Relaxed structures from a DFT study of the etch step (*Ge)3GeCl + H2O(g) → (*Ge)2GeCl(OH) + *GeH (H2O breaking the Ge-Ge back bond) on Ge(111), with one Cl on each top Ge atom

They can include metastable forms, forms that only their symmetry keeps from distorting, and reference structures, such as a clean host or a free molecule. Many lattices were held, and may come from another functional. Learned potentials proposed many of the starting structures, and made any amorphous part.

A slab (9 Cl, 54 Ge, 11 H and 1 O atoms), relaxed in r2SCAN+rVV10 with the first 27 atoms held:
75
Lattice="11.9997 0 0 -5.9999 10.3921 0 0 0 25" pbc="T T F"
H 0 0 6
H 4 0 6
H 8 0 6
H -2 3.464 6
H 2 3.464 6
H 6 3.464 6
H -4 6.928 6
H 0 6.928 6
H 4 6.928 6
Ge 0 0 7.541
Ge 4 0 7.541
Ge 8 0 7.541
Ge -2 3.464 7.541
Ge 2 3.464 7.541
Ge 6 3.464 7.541
Ge -4 6.928 7.541
Ge 0 6.928 7.541
Ge 4 6.928 7.541
Ge 0 2.309 8.357
Ge 4 2.309 8.357
Ge 8 2.309 8.357
Ge -2 5.773 8.357
Ge 2 5.773 8.357
Ge 6 5.773 8.357
Ge -4 9.237 8.357
Ge 0 9.237 8.357
Ge 4 9.237 8.357
Ge -0.004 2.302 10.793
Ge 4 2.342 10.808
Ge 8.004 2.304 10.792
Ge -1.998 5.773 10.787
Ge 2.025 5.756 10.811
Ge 5.971 5.755 10.809
Ge -3.994 9.231 10.784
Ge -0.004 9.231 10.787
Ge 4 9.237 10.793
Ge 2.008 1.149 11.586
Ge 10.001 1.15 11.634
Ge 5.997 1.151 11.588
Ge 0.004 4.617 11.597
Ge 7.998 4.62 11.588
Ge -1.998 8.078 11.622
Ge 1.998 8.076 11.598
Ge 6.007 8.076 11.588
Ge 3.999 4.617 11.773
Ge 1.999 1.147 14.021
Ge 6.005 1.142 14.027
Ge -0.004 4.621 14.038
Ge 8.012 4.619 14.027
Ge 1.998 8.084 14.037
Ge 6.007 8.085 14.023
Ge 10.005 1.149 14.093
Ge -1.996 8.081 14.082
Ge 4.001 4.619 14.328
Ge 4.001 0.01 14.824
Ge -1.995 3.47 14.841
Ge 0.013 6.921 14.836
Ge 7.992 6.92 14.824
Ge -5.982 10.379 14.839
Ge 1.995 10.382 14.841
Ge 1.937 3.42 14.876
Ge 6.07 3.423 14.865
Ge 4.008 7.005 14.875
Cl 4.015 0.07 16.99
Cl 1.492 3.1 16.972
Cl 6.508 3.168 16.983
Cl -1.998 3.527 17
Cl 0.064 6.893 16.996
Cl 7.951 6.882 16.99
Cl 4.062 7.547 16.966
Cl -5.903 10.334 16.996
Cl 1.945 10.353 16.999
O 3.896 4.687 17.279
H 3.903 3.791 17.635
H 4.689 5.104 17.635

A slab (9 Cl, 54 Ge, 11 H and 1 O atoms), relaxed in r2SCAN+rVV10 with the first 27 atoms held:
75
Lattice="11.9997 0 0 -5.9999 10.3921 0 0 0 25" pbc="T T F"
H 0 0 6
H 4 0 6
H 8 0 6
H -2 3.464 6
H 2 3.464 6
H 6 3.464 6
H -4 6.928 6
H 0 6.928 6
H 4 6.928 6
Ge 0 0 7.541
Ge 4 0 7.541
Ge 8 0 7.541
Ge -2 3.464 7.541
Ge 2 3.464 7.541
Ge 6 3.464 7.541
Ge -4 6.928 7.541
Ge 0 6.928 7.541
Ge 4 6.928 7.541
Ge 0 2.309 8.357
Ge 4 2.309 8.357
Ge 8 2.309 8.357
Ge -2 5.773 8.357
Ge 2 5.773 8.357
Ge 6 5.773 8.357
Ge -4 9.237 8.357
Ge 0 9.237 8.357
Ge 4 9.237 8.357
Ge -0.015 2.31 10.8
Ge 3.998 2.307 10.769
Ge 8.004 2.311 10.798
Ge -2 5.778 10.793
Ge 1.998 5.781 10.8
Ge 5.997 5.778 10.798
Ge -4.01 9.226 10.799
Ge 0.008 9.234 10.799
Ge 4 9.241 10.81
Ge 2.003 1.155 11.568
Ge 5.992 1.159 11.586
Ge -0.001 4.621 11.617
Ge 3.998 4.605 11.586
Ge 8.002 4.622 11.614
Ge -1.997 8.084 11.614
Ge 9.993 1.15 11.663
Ge 2.009 8.086 11.659
Ge 5.991 8.079 11.662
Ge 6.005 1.148 14.019
Ge 2.033 1.169 13.995
Ge 4.006 4.612 14.017
Ge 9.993 1.147 14.14
Ge 0.005 4.613 14.069
Ge 7.995 4.614 14.065
Ge -1.997 8.079 14.067
Ge 2.013 8.086 14.131
Ge 5.996 8.078 14.137
Ge 0.064 0.033 14.818
Ge 4.007 0.002 14.816
Ge 2.016 3.46 14.82
Ge 5.993 3.451 14.817
Ge 0.004 6.922 14.847
Ge 7.964 0.014 14.91
Ge -1.999 3.472 14.853
Ge -3.989 6.919 14.853
Ge 4.004 6.875 14.887
O 3.887 9.183 16.555
Cl 0.417 0.245 16.98
Cl 7.415 0.277 17.002
Cl 1.986 3.397 16.978
Cl -2.003 3.468 17.019
Cl 6.005 3.465 16.976
Cl 3.951 6.293 16.985
Cl -3.988 6.914 17.019
Cl 0.017 6.926 17.016
Cl -2.068 10.385 16.975
H 4.567 9.626 17.092
H 3.302 8.755 17.193

A slab (9 Cl, 54 Ge, 11 H and 1 O atoms), relaxed in r2SCAN+rVV10 with the first 27 atoms held:
75
Lattice="11.9997 0 0 -5.9999 10.3921 0 0 0 25" pbc="T T F"
H 0 0 6
H 4 0 6
H 8 0 6
H -2 3.464 6
H 2 3.464 6
H 6 3.464 6
H -4 6.928 6
H 0 6.928 6
H 4 6.928 6
Ge 0 0 7.541
Ge 4 0 7.541
Ge 8 0 7.541
Ge -2 3.464 7.541
Ge 2 3.464 7.541
Ge 6 3.464 7.541
Ge -4 6.928 7.541
Ge 0 6.928 7.541
Ge 4 6.928 7.541
Ge 0 2.309 8.357
Ge 4 2.309 8.357
Ge 8 2.309 8.357
Ge -2 5.773 8.357
Ge 2 5.773 8.357
Ge 6 5.773 8.357
Ge -4 9.237 8.357
Ge 0 9.237 8.357
Ge 4 9.237 8.357
Ge -0.003 2.31 10.795
Ge 3.997 2.309 10.795
Ge 7.997 2.309 10.795
Ge -2.002 5.773 10.795
Ge 1.999 5.773 10.795
Ge 5.998 5.773 10.795
Ge -4.003 9.238 10.796
Ge -0.003 9.238 10.796
Ge 3.997 9.239 10.795
Ge 1.998 1.154 11.618
Ge 5.998 1.154 11.618
Ge 9.998 1.155 11.618
Ge 0 4.618 11.616
Ge 4 4.618 11.615
Ge 7.999 4.618 11.617
Ge -2.001 8.082 11.617
Ge 1.999 8.082 11.615
Ge 5.998 8.082 11.616
Ge 2.002 1.153 14.07
Ge 6.003 1.154 14.07
Ge 10.004 1.154 14.07
Ge 0.003 4.617 14.068
Ge 4.005 4.615 14.063
Ge 8.003 4.616 14.069
Ge -1.996 8.082 14.069
Ge 2.008 8.081 14.064
Ge 6.005 8.08 14.066
Ge -1.995 3.463 14.849
Ge 2.007 3.463 14.844
Ge 6.004 3.462 14.849
Ge -3.995 6.925 14.847
Ge 0.008 6.927 14.84
Ge 4.008 6.923 14.84
Ge -5.996 10.387 14.846
Ge -1.995 10.39 14.847
Ge 2.006 10.388 14.844
Cl -1.981 3.462 17.007
Cl 2.017 3.459 17.006
Cl 6.006 3.464 17.007
Cl -3.99 6.923 17.006
Cl 0.012 6.912 17.006
Cl 4.02 6.903 16.999
Cl -5.988 10.379 17.005
Cl -1.988 10.386 17.006
Cl 2.013 10.375 17.005
H 2.017 5.737 18.575
O 2.046 5.661 19.534
H 2.073 6.571 19.842

A slab (9 Cl, 54 Ge, 11 H and 1 O atoms), relaxed in r2SCAN+rVV10 with the first 27 atoms held:
75
Lattice="11.9997 0 0 -5.9999 10.3921 0 0 0 25" pbc="T T F"
H 0 0 6
H 4 0 6
H 8 0 6
H -2 3.464 6
H 2 3.464 6
H 6 3.464 6
H -4 6.928 6
H 0 6.928 6
H 4 6.928 6
Ge 0 0 7.541
Ge 4 0 7.541
Ge 8 0 7.541
Ge -2 3.464 7.541
Ge 2 3.464 7.541
Ge 6 3.464 7.541
Ge -4 6.928 7.541
Ge 0 6.928 7.541
Ge 4 6.928 7.541
Ge 0 2.309 8.357
Ge 4 2.309 8.357
Ge 8 2.309 8.357
Ge -2 5.773 8.357
Ge 2 5.773 8.357
Ge 6 5.773 8.357
Ge -4 9.237 8.357
Ge 0 9.237 8.357
Ge 4 9.237 8.357
Ge -0.07 9.276 10.737
Ge 0.014 2.301 10.795
Ge 8.019 2.302 10.797
Ge 3.993 2.351 10.817
Ge -1.984 5.758 10.796
Ge 2.012 5.791 10.801
Ge 6.016 5.762 10.817
Ge -4.04 9.218 10.818
Ge 3.989 9.219 10.801
Ge 1.906 8.136 11.495
Ge 2.013 1.144 11.626
Ge 10.022 1.137 11.617
Ge 5.999 1.165 11.582
Ge 0.028 4.608 11.617
Ge 8.022 4.605 11.648
Ge -2.009 8.075 11.583
Ge 4.017 4.659 11.71
Ge 5.971 8.044 11.709
H 3.319 7.323 13.83
Ge 1.976 8.097 13.901
Ge 6.084 1.073 14.011
Ge -1.886 8.046 14.014
Ge 2.064 1.113 14.082
Ge 10.078 1.117 14.071
Ge 0.071 4.569 14.072
Ge 8.06 4.584 14.111
Ge 4.092 4.562 14.206
Ge 6.091 8.023 14.207
Ge 0.098 6.878 14.817
Ge -1.92 10.343 14.824
Ge 2.088 10.335 14.813
Ge 6.099 3.329 14.858
Ge -1.927 3.421 14.859
Ge 2.063 3.416 14.893
Ge -3.833 6.908 14.863
Ge -5.93 10.354 14.894
Ge 4.484 6.645 15.468
O 3.044 7.483 16.125
Cl 6.213 2.98 16.989
Cl -1.901 3.405 17.02
Cl 0.081 6.929 16.979
Cl -3.47 6.988 16.993
Cl 2.036 10.325 16.974
Cl -1.945 10.362 16.983
Cl 2.037 3.446 17.058
H 3.034 7.483 17.092
Cl -5.964 10.365 17.059
Cl 5.36 6.14 17.379

A slab (9 Cl, 54 Ge, 11 H and 1 O atoms), relaxed in r2SCAN+rVV10 with the first 27 atoms held:
75
Lattice="11.9997 0 0 -5.9999 10.3921 0 0 0 25" pbc="T T F"
H 0 0 6
H 4 0 6
H 8 0 6
H -2 3.464 6
H 2 3.464 6
H 6 3.464 6
H -4 6.928 6
H 0 6.928 6
H 4 6.928 6
Ge 0 0 7.541
Ge 4 0 7.541
Ge 8 0 7.541
Ge -2 3.464 7.541
Ge 2 3.464 7.541
Ge 6 3.464 7.541
Ge -4 6.928 7.541
Ge 0 6.928 7.541
Ge 4 6.928 7.541
Ge 0 2.309 8.358
Ge 4 2.309 8.358
Ge 8 2.309 8.358
Ge -2 5.773 8.358
Ge 2 5.773 8.358
Ge 6 5.773 8.358
Ge -4 9.237 8.358
Ge 0 9.237 8.358
Ge 4 9.237 8.358
Ge 3.998 2.217 10.735
Ge -0.003 2.32 10.798
Ge 8.009 2.321 10.797
Ge -1.998 5.778 10.795
Ge 2.024 5.766 10.801
Ge 5.977 5.761 10.801
Ge -4.034 9.199 10.818
Ge 0.035 9.203 10.817
Ge 4.002 9.251 10.818
Ge 4.001 4.496 11.494
Ge 1.99 1.134 11.583
Ge 6.014 1.14 11.578
Ge 0.009 4.636 11.616
Ge 7.998 4.636 11.616
Ge -1.997 8.086 11.625
Ge 10.004 1.169 11.651
Ge 2.05 8.067 11.708
Ge 5.953 8.063 11.711
H 4.007 6.139 13.817
Ge 4.005 4.59 13.898
Ge 2.036 1.266 14.011
Ge 5.975 1.268 14.005
Ge 10.006 1.22 14.115
Ge -0.004 4.698 14.07
Ge 8.013 4.699 14.069
Ge -1.996 8.157 14.079
Ge 2.002 8.187 14.203
Ge 6.002 8.184 14.207
Ge 4.009 0.089 14.823
Ge 2.012 3.567 14.813
Ge 5.999 3.567 14.809
Ge 0.076 0.146 14.859
Ge 7.935 0.15 14.852
Ge -1.995 3.541 14.864
Ge -3.986 7 14.889
Ge -0.003 7 14.89
Ge 3.999 7.492 15.482
O 3.997 5.818 16.117
Cl 4.013 0.053 16.982
Cl 0.319 0.409 16.992
Cl 7.69 0.415 16.985
Cl 2.048 3.513 16.974
Cl 5.965 3.519 16.971
Cl -1.993 3.563 17.025
H 3.998 5.797 17.084
Cl -3.987 6.956 17.053
Cl 0.013 6.955 17.054
Cl 3.999 8.483 17.401
